Relaxed point defects in Na3VSe4 (Pnma)

Each is one defect in a periodic cell, named by the atoms that it adds and removes. Nearby atoms may have rearranged, and its site needn't be the most stable one. Unless it was free, the lattice is the bulk crystal's, which may come from another functional.

One interstitial Ag atom (AgNa24Se32V8, net moment 1 μB), relaxed in r2SCAN+rVV10 with the lattice free:
65
Lattice="8.1661 0.5551 8.853 8.3821 -0.7258 -9.0598 0.2165 9.1315 -26.105" pbc="T T T"
Na 9.647 8.081 -29.193
Na 5.322 8.036 -28.684
Se 10.612 8.28 -26.272
Se 2.235 8.411 -26.065
Na 7.697 7.05 -25.554
Na 11.553 5.847 -22.949
Se 8.866 7.333 -22.808
Se 13.672 7.883 -22.713
Se 5.276 8.123 -22.448
V 6.948 6.794 -21.711
Na 9.527 8.802 -20.221
Na 9.054 4.711 -20.002
Se 11.371 6.506 -19.907
Se 3.076 6.475 -19.775
Se 15.648 6.832 -19.647
Se 7.279 7.123 -19.474
Na 4.92 8.836 -19.329
Na 5.38 4.89 -19.094
V 11.068 6.78 -17.653
V 2.786 6.811 -17.532
Se 9.439 5.419 -16.897
Se 1.17 5.478 -16.687
Se 13.013 6.249 -16.625
Se 4.739 6.287 -16.497
Na 7.488 7.699 -16.517
Na 11.513 3.491 -16.138
Na 7.946 3.559 -15.205
Na 11.646 6.394 -13.93
Se 8.881 7.883 -13.878
Se 10.596 3.753 -13.263
Se 6.408 5.108 -13.165
Se 14.603 5.151 -13.163
Se 2.124 3.857 -13.038
V 6.948 7.29 -12.844
Se 8.057 0.948 -12.427
Na 5.458 2.395 -12.205
Na 9.036 5.124 -11.183
Na 5.2 5.458 -10.191
Se 3.739 2.79 -9.677
Se 11.912 2.879 -9.714
Na 8.908 1.177 -9.644
Se 15.549 3.413 -9.605
Se 7.305 3.582 -9.439
V 13.896 2.138 -8.768
V 5.672 2.246 -8.627
Na 11.452 4.179 -7.042
Na 11.738 0.086 -6.765
Se 9.509 1.917 -6.765
Se 1.272 1.893 -6.731
Se 13.702 2.423 -6.517
Se 5.409 2.561 -6.384
Na 7.711 4.318 -6.193
Na 7.271 0.222 -6.061
V 9.807 2.211 -4.516
V 1.639 2.251 -4.464
Se 3.374 0.836 -3.751
Se 11.499 0.91 -3.763
Se 7.879 1.619 -3.458
Na 5.029 3.235 -3.416
Ag 3.617 1.057 -1.119
Na 9.16 1.9 -0.765
Se 6.036 0.639 -0.097
Se 14.343 0.587 -0.102
Na 11.763 0.709 1.996
Na 7.182 0.864 2.931
